Relaxed surfaces of MgSnAs2 (I-42d)

Miller indices refer to the conventional cell with roughly a = 6.1 Å, c = 11.8 Å. A slab's termination, or an adsorbate's site, needn't be the most stable one. Unless it was free, the lattice is the bulk crystal's, which may come from another functional.

A (110) slab with H added as an adsorbate (8 As, 1 H, 4 Mg and 4 Sn atoms, net moment 1 μB), relaxed in RPBE with the first 8 atoms held:
17
Lattice="7.5168 0 0 -2.3865 7.1279 0 0 0 20.9114" pbc="T T F"
As 2.626 6.298 5.55
As -0.016 2.65 5.758
Sn 7.221 0.085 6.428
Mg 2.364 3.801 6.385
Mg 1.578 7.027 7.925
As 3.884 2.571 8.139
Sn -1.104 3.474 8.051
As -0.981 6.162 8.162
As 2.723 6.164 10.233
As 0.135 2.587 10.278
Sn 2.691 3.469 10.395
Mg -2.272 7.056 10.35
Mg 6.037 3.565 12.109
As -0.9 6.093 12.442
Sn 1.576 7.12 12.476
As 3.658 2.659 12.757
H -1.503 6.76 13.676

A (110) slab with H added as an adsorbate (8 As, 1 H, 4 Mg and 4 Sn atoms, net moment 1 μB), relaxed in RPBE with the first 8 atoms held:
17
Lattice="7.5168 0 0 -2.3865 7.1279 0 0 0 20.9114" pbc="T T F"
As 2.626 6.298 5.55
As -0.016 2.65 5.758
Sn 7.221 0.085 6.428
Mg 2.364 3.801 6.385
Mg 1.578 7.027 7.925
As 3.884 2.571 8.139
Sn -1.104 3.474 8.051
As -0.981 6.162 8.162
As 0.117 2.572 10.299
Sn 2.612 3.55 10.266
As 2.726 6.21 10.252
Mg -2.175 6.994 10.496
Mg -1.232 3.97 12.083
As 4.028 2.478 12.309
Sn 1.295 6.866 12.47
As -1.24 6.396 12.916
H 3.146 2.961 13.465

A (110) slab with H added as an adsorbate (8 As, 1 H, 4 Mg and 4 Sn atoms, net moment 1 μB), relaxed in RPBE with the first 8 atoms held:
17
Lattice="7.5168 0 0 -2.3865 7.1279 0 0 0 20.9114" pbc="T T F"
As 2.626 6.298 5.55
As -0.016 2.65 5.758
Sn 7.221 0.085 6.428
Mg 2.364 3.801 6.385
Mg 1.578 7.027 7.925
As 3.884 2.571 8.139
Sn -1.104 3.474 8.051
As -0.981 6.162 8.162
As 2.734 6.137 10.195
As 0.149 2.574 10.268
Sn 2.703 3.459 10.399
Mg -2.264 7.018 10.39
Mg 6.065 3.476 12.155
As -0.933 6.029 12.447
Sn 1.481 7.083 12.359
As 3.65 2.591 12.741
H 2.369 6.545 13.768

A (110) slab with OH added as an adsorbate (8 As, 1 H, 4 Mg, 1 O and 4 Sn atoms, net moment 1 μB), relaxed in RPBE with the first 8 atoms held:
18
Lattice="7.5168 0 0 -2.3865 7.1279 0 0 0 20.9114" pbc="T T F"
As 2.626 6.298 5.55
As -0.016 2.65 5.758
Sn 7.221 0.085 6.428
Mg 2.364 3.801 6.385
Mg 1.578 7.027 7.925
As 3.884 2.571 8.139
Sn -1.104 3.474 8.051
As -0.981 6.162 8.162
As 2.807 6.194 10.206
As 0.134 2.616 10.281
Sn 2.688 3.519 10.358
Mg -2.16 7.046 10.434
Mg 5.962 3.448 12.102
Sn 1.567 7.106 12.431
As 3.554 2.623 12.702
As -1.02 6.827 12.937
O -1.097 4.871 13.402
H -1.473 4.85 14.295

A (110) slab (8 As, 4 Mg and 4 Sn atoms), relaxed in RPBE with the first 8 atoms held:
16
Lattice="7.5168 0 0 -2.3865 7.1279 0 0 0 20.9114" pbc="T T F"
As 2.626 6.298 5.55
As -0.016 2.65 5.758
Sn 7.221 0.085 6.428
Mg 2.364 3.801 6.385
Mg 1.578 7.027 7.925
As 3.884 2.571 8.139
Sn -1.104 3.474 8.051
As -0.981 6.162 8.162
As 2.771 6.162 10.243
As 0.126 2.567 10.27
Sn 2.654 3.471 10.36
Mg -2.185 7.023 10.482
Sn 3.45 0.071 11.978
Mg 6.12 3.788 12.03
As 3.74 2.632 12.649
As -1.151 6.288 12.848
